Relaxed structures from a DFT study of Hf on Co's site at the basal ⟨a⟩ edge dislocation in Co (P63/mmc)

They can include metastable forms and reference structures, such as a clean host or a free molecule. Learned potentials proposed many of the starting structures, and made any amorphous part.

The defect in the perfect supercell (Co255Hf, net moment 418.6 μB), relaxed in RPBE with the first 22 atoms held:
256
Lattice="20.1267 0 0 10.0633 16.312 0 0 0 8.7151" pbc="T T T"
Co 8.805 6.117 0.726
Co 11.321 6.117 0.726
Co 18.869 10.195 0.726
Co 21.385 10.195 0.726
Co 10.063 0 1.453
Co 10.063 4.078 1.453
Co 20.127 12.234 1.453
Co 10.063 2.039 2.905
Co 10.063 6.117 2.905
Co 20.127 10.195 2.905
Co 20.126 14.273 2.905
Co 8.805 6.117 5.084
Co 11.321 6.117 5.084
Co 18.869 10.195 5.084
Co 21.385 10.195 5.084
Co 10.063 0 5.81
Co 10.063 4.078 5.81
Co 20.127 12.234 5.81
Co 10.063 2.039 7.263
Co 10.063 6.117 7.263
Co 20.127 10.195 7.263
Co 20.126 14.273 7.263
Co 6.302 2.042 0.725
Co 8.81 2.041 0.726
Co 11.318 2.041 0.726
Co 13.826 2.042 0.726
Co 16.329 2.05 0.728
Co 3.799 2.05 0.727
Co 18.813 2.14 0.707
Co 21.441 2.14 0.708
Co 3.779 6.127 0.727
Co 6.292 6.118 0.727
Co 13.835 6.118 0.727
Co 16.348 6.127 0.727
Co 18.866 6.126 0.731
Co 21.387 6.126 0.731
Co 6.285 10.186 0.727
Co 8.803 10.186 0.731
Co 11.324 10.186 0.731
Co 13.842 10.186 0.727
Co 16.355 10.194 0.727
Co 23.898 10.194 0.727
Co 8.75 14.172 0.707
Co 11.379 14.173 0.707
Co 13.862 14.262 0.727
Co 16.366 14.269 0.725
Co 18.873 14.271 0.726
Co 21.382 14.271 0.725
Co 23.889 14.27 0.725
Co 26.393 14.262 0.727
Co 2.622 -0.001 1.448
Co 17.504 -0.001 1.448
Hf -0.001 0 1.463
Co 5.066 0 1.45
Co 7.562 0 1.452
Co 12.563 0 1.452
Co 15.059 0 1.45
Co 2.532 4.105 1.464
Co 5.04 4.085 1.454
Co 7.551 4.079 1.453
Co 12.574 4.079 1.452
Co 15.084 4.085 1.454
Co 17.592 4.104 1.464
Co 20.125 4.087 1.458
Co 5.03 8.156 1.455
Co 7.545 8.152 1.454
Co 10.062 8.151 1.454
Co 12.578 8.152 1.454
Co 15.093 8.156 1.456
Co 17.609 8.16 1.454
Co 20.125 8.16 1.454
Co 22.642 8.16 1.454
Co 7.529 12.207 1.464
Co 10.062 12.224 1.458
Co 12.595 12.207 1.464
Co 15.103 12.227 1.454
Co 17.614 12.232 1.452
Co 22.637 12.233 1.452
Co 25.148 12.227 1.454
Co 2.494 2.02 2.899
Co 5.033 2.042 2.904
Co 7.55 2.04 2.905
Co 12.577 2.04 2.905
Co 15.095 2.042 2.904
Co 17.634 2.02 2.9
Co 5.031 6.116 2.907
Co 7.548 6.115 2.906
Co 12.579 6.115 2.906
Co 15.095 6.116 2.908
Co 17.609 6.132 2.911
Co 20.127 6.125 2.913
Co 22.645 6.132 2.911
Co 7.546 10.18 2.911
Co 10.064 10.187 2.913
Co 12.581 10.18 2.911
Co 15.095 10.196 2.907
Co 17.611 10.197 2.906
Co 22.642 10.197 2.906
Co 25.159 10.196 2.907
Co 12.558 14.292 2.899
Co 15.096 14.27 2.904
Co 17.614 14.272 2.905
Co 22.641 14.272 2.904
Co 25.159 14.27 2.904
Co 27.698 14.291 2.899
Co 20.127 2.136 2.979
Co 10.064 14.175 2.979
Co 3.799 0 3.635
Co 6.302 -0.001 3.631
Co 8.808 0 3.632
Co 11.316 0 3.631
Co 13.822 0 3.631
Co 16.326 0 3.635
Co 3.776 4.074 3.632
Co 6.291 4.077 3.632
Co 8.805 4.078 3.631
Co 11.319 4.078 3.631
Co 13.833 4.078 3.631
Co 16.348 4.075 3.632
Co 18.853 4.103 3.645
Co 21.398 4.103 3.645
Co 6.286 8.15 3.633
Co 8.803 8.151 3.633
Co 11.32 8.151 3.633
Co 13.837 8.15 3.633
Co 16.35 8.161 3.633
Co 18.867 8.16 3.633
Co 21.383 8.16 3.633
Co 23.901 8.162 3.633
Co 8.789 12.208 3.645
Co 11.335 12.208 3.645
Co 13.839 12.237 3.632
Co 16.355 12.234 3.631
Co 18.869 12.234 3.631
Co 21.382 12.234 3.631
Co 23.896 12.234 3.631
Co 26.412 12.236 3.631
Co 1.304 -0.001 3.727
Co 18.821 -0.001 3.726
Co 3.778 2.044 5.079
Co 6.295 2.039 5.082
Co 8.808 2.04 5.083
Co 11.32 2.04 5.083
Co 13.833 2.039 5.082
Co 16.35 2.044 5.079
Co 18.865 2.05 5.119
Co 21.39 2.051 5.119
Co 3.776 6.12 5.084
Co 6.291 6.115 5.085
Co 13.836 6.115 5.085
Co 16.351 6.12 5.084
Co 18.869 6.126 5.095
Co 21.384 6.126 5.094
Co 6.288 10.192 5.084
Co 8.807 10.186 5.095
Co 11.321 10.186 5.095
Co 13.84 10.192 5.084
Co 16.354 10.197 5.085
Co 23.9 10.197 5.085
Co 8.802 14.261 5.119
Co 11.327 14.261 5.119
Co 13.842 14.268 5.079
Co 16.359 14.273 5.082
Co 18.872 14.272 5.083
Co 21.383 14.273 5.082
Co 23.896 14.273 5.082
Co 26.414 14.268 5.079
Co -0.001 0 5.83
Co 2.548 0 5.821
Co 5.05 0 5.809
Co 7.556 0 5.809
Co 12.569 0 5.809
Co 15.075 0 5.809
Co 17.577 -0.001 5.82
Co 2.522 4.091 5.813
Co 5.034 4.079 5.81
Co 7.549 4.077 5.809
Co 12.576 4.078 5.809
Co 15.09 4.079 5.81
Co 17.601 4.091 5.813
Co 20.125 4.082 5.815
Co 10.062 8.148 5.81
Co 5.03 8.156 5.811
Co 7.544 8.151 5.81
Co 12.579 8.151 5.81
Co 15.093 8.156 5.811
Co 17.608 8.161 5.81
Co 20.125 8.163 5.81
Co 22.643 8.16 5.81
Co 7.538 12.221 5.813
Co 10.062 12.229 5.815
Co 12.586 12.221 5.814
Co 15.098 12.232 5.81
Co 17.612 12.234 5.809
Co 22.639 12.234 5.809
Co 25.153 12.232 5.809
Co 5.043 2.044 7.26
Co 7.554 2.04 7.261
Co 12.574 2.041 7.261
Co 15.085 2.044 7.261
Co 20.127 2.024 7.31
Co 2.538 2.052 7.263
Co 17.59 2.052 7.263
Co 5.035 6.118 7.262
Co 7.549 6.115 7.263
Co 12.578 6.115 7.263
Co 15.092 6.118 7.262
Co 17.605 6.129 7.266
Co 20.127 6.134 7.269
Co 22.648 6.129 7.266
Co 7.542 10.183 7.266
Co 10.064 10.178 7.269
Co 12.585 10.183 7.266
Co 15.098 10.194 7.262
Co 17.612 10.197 7.263
Co 22.642 10.197 7.263
Co 25.156 10.194 7.262
Co 10.065 14.288 7.31
Co 12.602 14.261 7.263
Co 15.107 14.268 7.26
Co 17.617 14.271 7.261
Co 22.637 14.272 7.26
Co 25.148 14.268 7.26
Co 27.653 14.26 7.264
Co 1.325 0 7.926
Co 18.801 0 7.926
Co 3.811 0 7.987
Co 6.307 0 7.985
Co 8.809 0 7.988
Co 11.315 0 7.988
Co 13.818 0 7.985
Co 16.315 0 7.987
Co 3.777 4.087 7.993
Co 6.292 4.08 7.988
Co 8.806 4.078 7.988
Co 11.318 4.079 7.988
Co 13.832 4.08 7.988
Co 16.347 4.087 7.993
Co 18.865 4.106 7.978
Co 21.386 4.106 7.978
Co 6.286 8.151 7.99
Co 8.803 8.151 7.99
Co 11.321 8.151 7.989
Co 13.837 8.151 7.99
Co 16.35 8.16 7.99
Co 18.866 8.161 7.989
Co 21.384 8.161 7.989
Co 23.9 8.16 7.99
Co 8.802 12.206 7.978
Co 11.322 12.206 7.978
Co 13.84 12.224 7.993
Co 16.356 12.231 7.988
Co 18.869 12.233 7.988
Co 21.382 12.233 7.988
Co 23.895 12.232 7.988
Co 26.41 12.224 7.993
